Relaxed surfaces of GaLaTe2 (R-3m)

Miller indices refer to the conventional cell with roughly a = 4.5 Å, c = 22.7 Å. A slab's termination, or an adsorbate's site, needn't be the most stable one. Unless it was free, the lattice is the bulk crystal's, which may come from another functional.

A (0001) slab (4 Ga, 4 La and 8 Te atoms), relaxed in r2SCAN+rVV10:
16
Lattice="4.5146 0 0 0 7.8196 0 0 0 31.0067" pbc="T T F"
Ga 0 0.135 8.233
Te 2.257 6.584 9.76
Te 0 2.558 9.855
La 0 5.201 11.646
La 2.257 1.306 11.731
Te 2.257 3.963 13.562
Te 0 7.759 13.608
Ga 0 2.622 15.547
Ga 2.257 6.5 15.46
Te 2.257 1.363 17.398
Te 0 5.16 17.444
La 0 7.817 19.276
La 2.257 3.922 19.361
Te 0 2.539 21.247
Te 2.257 6.565 21.152
Ga 2.257 1.169 22.774

A (0001) slab (6 Ga, 6 La and 12 Te atoms), relaxed in r2SCAN+rVV10 with the first 10 atoms held:
24
Lattice="4.5146 0 0 0 7.8196 0 0 0 38.6901" pbc="T T F"
Ga 0 2.607 15.503
Ga 2.257 6.516 15.503
Te 2.257 1.303 17.504
Te 0 5.213 17.504
La 0 0 19.345
La 2.257 3.91 19.345
Te 0 2.607 21.186
Te 2.257 6.516 21.186
Ga 2.257 1.303 23.187
Ga 0 5.213 23.187
Ga 0 0.136 8.243
Te 2.257 6.581 9.771
Te 0 2.566 9.859
La 2.257 1.31 11.734
La 0 5.204 11.66
Te 2.257 3.96 13.581
Te 0 7.769 13.611
Te 0 0.051 25.079
Te 2.257 3.859 25.109
La 0 2.616 27.03
La 2.257 6.51 26.956
Te 0 5.253 28.831
Te 2.257 1.239 28.919
Ga 0 7.683 30.447
